Relaxed structures: I4/mmm In(110) on Pm-3m Fe4N(100)

5 cells of In(110) on 4 of Fe4N(100), with [1-13] along [010]; the film is strained by +2.5% and +1.5% in the plane and −3.3% along its normal. The learned potential PET-MAD placed the film on the substrate, for up to three pairs of terminations. DFT then relaxed up to 6 Å on each side of the interface, with the rest of the substrate held and the rest of the film rigid, and the same atoms of each slab alone.

The interface (64 Fe, 25 In and 16 N atoms), relaxed in r2SCAN+rVV10:
105
Lattice="7.5788 0 0 0 7.5788 0 0 0 38.4" pbc="T T F"
Fe 1.895 0 6.859
Fe 5.684 0 6.859
Fe 0 1.895 6.859
N 1.895 1.895 6.859
Fe 3.789 1.895 6.859
N 5.684 1.895 6.859
Fe 1.895 3.789 6.859
Fe 5.684 3.789 6.859
Fe 0 5.684 6.859
N 1.895 5.684 6.859
Fe 3.789 5.684 6.859
N 5.684 5.684 6.859
Fe 0 0 8.754
Fe 3.789 0 8.754
Fe 1.895 1.895 8.754
Fe 5.684 1.895 8.754
Fe 0 3.789 8.754
Fe 3.789 3.789 8.754
Fe 1.895 5.684 8.754
Fe 5.684 5.684 8.754
Fe 1.895 0 10.649
Fe 5.684 0 10.649
Fe 0 1.895 10.649
N 1.895 1.895 10.649
Fe 3.789 1.895 10.649
N 5.684 1.895 10.649
Fe 1.895 3.789 10.649
Fe 5.684 3.789 10.649
Fe 0 5.684 10.649
N 1.895 5.684 10.649
Fe 3.789 5.684 10.649
N 5.684 5.684 10.649
Fe 0 0 12.543
Fe 3.789 0 12.543
Fe 1.895 1.895 12.543
Fe 5.684 1.895 12.543
Fe 0 3.789 12.543
Fe 3.789 3.789 12.543
Fe 1.895 5.684 12.543
Fe 5.684 5.684 12.543
Fe 1.895 0 14.438
Fe 5.684 0 14.438
Fe 0 1.895 14.438
N 1.895 1.895 14.438
Fe 3.789 1.895 14.438
N 5.684 1.895 14.438
Fe 1.895 3.789 14.438
Fe 5.684 3.789 14.438
Fe 0 5.684 14.438
N 1.895 5.684 14.438
Fe 3.789 5.684 14.438
N 5.684 5.684 14.438
Fe 1.93 1.903 16.318
Fe 5.644 1.897 16.32
Fe 3.79 3.803 16.321
Fe 7.577 3.797 16.329
Fe 1.922 5.681 16.344
Fe 5.655 5.684 16.341
Fe 3.788 7.578 16.327
Fe 7.577 7.57 16.341
Fe 7.575 1.897 18.098
Fe 7.57 5.683 18.147
Fe 1.958 0.008 18.214
N 1.895 1.906 18.203
N 5.677 1.9 18.207
Fe 1.932 3.806 18.198
Fe 5.631 3.797 18.201
Fe 5.614 7.578 18.214
Fe 3.787 1.928 18.279
N 1.898 5.696 18.262
Fe 3.783 5.686 18.315
N 5.668 5.689 18.258
Fe 7.566 0.008 19.883
Fe 7.558 3.773 19.922
Fe 3.801 0.178 20.105
Fe 5.781 1.943 20.136
Fe 1.802 2.011 20.119
Fe 3.791 3.67 20.152
Fe 1.702 5.636 20.222
Fe 5.817 5.643 20.226
In 6.072 0.192 22.147
In 1.637 0.266 22.099
In 3.764 5.74 22.123
In 1.573 3.538 22.246
In 5.942 3.592 22.223
In 4.302 1.694 24.225
In 7.408 3.403 24.824
In 2.981 4.52 24.784
In 5.825 6.344 24.754
In 1.399 0.152 24.973
In 6.744 0.921 27.11
In 2.197 2.437 27.11
In 5.228 3.953 27.11
In 0.681 5.468 27.11
In 3.713 6.984 27.11
In 1.44 0.156 29.368
In 4.471 1.672 29.368
In 7.503 3.188 29.368
In 2.955 4.703 29.368
In 5.987 6.219 29.368
In 6.745 0.919 31.648
In 2.198 2.435 31.648
In 5.229 3.951 31.648
In 0.682 5.467 31.648
In 3.713 6.982 31.648

The strained slab of I4/mmm In(110) alone (25 In atoms), relaxed in r2SCAN+rVV10:
25
Lattice="7.5788 0 0 0 7.5788 0 0 0 22.4" pbc="T T F"
In 6.689 1.054 6.482
In 2.142 2.57 6.482
In 5.174 4.085 6.482
In 0.626 5.601 6.482
In 3.658 7.117 6.482
In 1.384 0.295 8.866
In 4.416 1.811 8.866
In 7.447 3.327 8.866
In 2.9 4.843 8.866
In 5.931 6.358 8.866
In 6.69 1.053 11.2
In 2.143 2.568 11.2
In 5.174 4.084 11.2
In 0.627 5.6 11.2
In 3.658 7.116 11.2
In 1.385 0.287 13.458
In 4.417 1.803 13.458
In 7.448 3.319 13.458
In 2.901 4.835 13.458
In 5.933 6.351 13.458
In 6.691 1.051 15.738
In 2.143 2.567 15.738
In 5.175 4.082 15.738
In 0.628 5.598 15.738
In 3.659 7.114 15.738

The interface (64 Fe, 25 In and 16 N atoms), relaxed in r2SCAN+rVV10:
105
Lattice="7.5788 0 0 0 7.5788 0 0 0 38.4" pbc="T T F"
Fe 0 0 6.828
Fe 3.789 0 6.828
Fe 1.895 1.895 6.828
Fe 5.684 1.895 6.828
Fe 0 3.789 6.828
Fe 3.789 3.789 6.828
Fe 1.895 5.684 6.828
Fe 5.684 5.684 6.828
Fe 1.895 0 8.723
Fe 5.684 0 8.723
Fe 0 1.895 8.723
N 1.895 1.895 8.723
Fe 3.789 1.895 8.723
N 5.684 1.895 8.723
Fe 1.895 3.789 8.723
Fe 5.684 3.789 8.723
Fe 0 5.684 8.723
N 1.895 5.684 8.723
Fe 3.789 5.684 8.723
N 5.684 5.684 8.723
Fe 0 0 10.618
Fe 3.789 0 10.618
Fe 1.895 1.895 10.618
Fe 5.684 1.895 10.618
Fe 0 3.789 10.618
Fe 3.789 3.789 10.618
Fe 1.895 5.684 10.618
Fe 5.684 5.684 10.618
Fe 1.895 0 12.512
Fe 5.684 0 12.512
Fe 0 1.895 12.512
N 1.895 1.895 12.512
Fe 3.789 1.895 12.512
N 5.684 1.895 12.512
Fe 1.895 3.789 12.512
Fe 5.684 3.789 12.512
Fe 0 5.684 12.512
N 1.895 5.684 12.512
Fe 3.789 5.684 12.512
N 5.684 5.684 12.512
Fe 0 0 14.407
Fe 3.789 0 14.407
Fe 1.895 1.895 14.407
Fe 5.684 1.895 14.407
Fe 0 3.789 14.407
Fe 3.789 3.789 14.407
Fe 1.895 5.684 14.407
Fe 5.684 5.684 14.407
N 1.895 1.895 16.287
Fe 3.793 1.89 16.292
N 5.684 1.895 16.307
Fe 7.575 1.899 16.293
Fe 1.899 3.793 16.292
Fe 5.685 3.79 16.294
Fe 0 5.685 16.295
N 1.895 5.684 16.307
Fe 3.79 5.684 16.294
N 5.684 5.684 16.308
Fe 1.89 7.575 16.292
Fe 5.684 7.578 16.294
Fe 7.56 0.001 18.194
Fe 1.894 1.895 18.163
Fe 5.683 1.896 18.207
Fe 0.001 3.808 18.194
Fe 3.808 3.788 18.193
Fe 1.895 5.686 18.207
Fe 5.684 5.683 18.209
Fe 3.788 7.561 18.194
Fe 3.799 1.839 20.019
N 1.892 1.896 20.043
Fe 7.565 1.951 20.02
Fe 1.949 3.803 20.017
Fe 1.836 7.569 20.02
Fe 5.624 0.007 20.069
N 5.682 1.895 20.137
Fe 5.748 3.782 20.072
Fe 3.783 5.625 20.069
Fe 0.007 5.747 20.07
N 1.895 5.686 20.137
N 5.685 5.684 20.127
In 0.246 0.239 22.225
In 3.54 0.268 22.23
In 0.241 3.546 22.216
In 3.522 3.541 22.222
In 5.657 5.68 22.692
In 1.813 1.908 24.613
In 6.35 0.433 24.932
In 3.278 6.445 24.948
In 4.845 3.38 24.974
In 0.33 4.943 24.957
In 4.083 1.149 27.288
In 7.114 2.665 27.288
In 2.567 4.181 27.288
In 5.598 5.696 27.288
In 1.051 7.212 27.288
In 6.357 0.384 29.546
In 1.81 1.9 29.546
In 4.841 3.415 29.546
In 0.294 4.931 29.546
In 3.326 6.447 29.546
In 4.084 1.147 31.826
In 7.115 2.663 31.826
In 2.568 4.179 31.826
In 5.599 5.695 31.826
In 1.052 7.21 31.826

The slab of Pm-3m Fe4N(100) alone (64 Fe and 16 N atoms), relaxed in r2SCAN+rVV10:
80
Lattice="7.5788 0 0 0 7.5788 0 0 0 26.88" pbc="T T F"
Fe 0 0 6.809
Fe 3.789 0 6.809
Fe 1.895 1.895 6.809
Fe 5.684 1.895 6.809
Fe 0 3.789 6.809
Fe 3.789 3.789 6.809
Fe 1.895 5.684 6.809
Fe 5.684 5.684 6.809
Fe 1.895 0 8.703
Fe 5.684 0 8.703
Fe 0 1.895 8.703
N 1.895 1.895 8.703
Fe 3.789 1.895 8.703
N 5.684 1.895 8.703
Fe 1.895 3.789 8.703
Fe 5.684 3.789 8.703
Fe 0 5.684 8.703
N 1.895 5.684 8.703
Fe 3.789 5.684 8.703
N 5.684 5.684 8.703
Fe 0 0 10.598
Fe 3.789 0 10.598
Fe 1.895 1.895 10.598
Fe 5.684 1.895 10.598
Fe 0 3.789 10.598
Fe 3.789 3.789 10.598
Fe 1.895 5.684 10.598
Fe 5.684 5.684 10.598
Fe 1.895 0 12.493
Fe 5.684 0 12.493
Fe 0 1.895 12.493
N 1.895 1.895 12.493
Fe 3.789 1.895 12.493
N 5.684 1.895 12.493
Fe 1.895 3.789 12.493
Fe 5.684 3.789 12.493
Fe 0 5.684 12.493
N 1.895 5.684 12.493
Fe 3.789 5.684 12.493
N 5.684 5.684 12.493
Fe 0 0 14.387
Fe 3.789 0 14.387
Fe 1.895 1.895 14.387
Fe 5.684 1.895 14.387
Fe 0 3.789 14.387
Fe 3.789 3.789 14.387
Fe 1.895 5.684 14.387
Fe 5.684 5.684 14.387
Fe 0.031 1.859 16.273
N 1.926 1.858 16.269
Fe 3.82 1.859 16.273
N 5.715 1.858 16.269
Fe 1.925 3.753 16.27
Fe 5.714 3.753 16.27
Fe 0.031 5.648 16.273
N 1.926 5.647 16.269
Fe 3.82 5.648 16.273
N 5.715 5.647 16.269
Fe 1.925 7.542 16.27
Fe 5.714 7.542 16.27
Fe 0.119 3.675 18.121
Fe 3.909 3.675 18.121
Fe 0.119 7.464 18.121
Fe 3.909 7.464 18.121
Fe 2.019 1.77 18.17
Fe 5.808 1.77 18.17
Fe 2.019 5.56 18.17
Fe 5.808 5.56 18.17
Fe 0.243 1.686 19.9
Fe 4.033 1.686 19.9
Fe 2.135 3.578 19.851
Fe 5.924 3.578 19.851
Fe 0.243 5.475 19.9
Fe 4.033 5.475 19.9
Fe 2.135 7.367 19.851
Fe 5.924 7.367 19.851
N 2.135 1.685 20.174
N 5.925 1.685 20.174
N 2.135 5.474 20.174
N 5.925 5.474 20.174
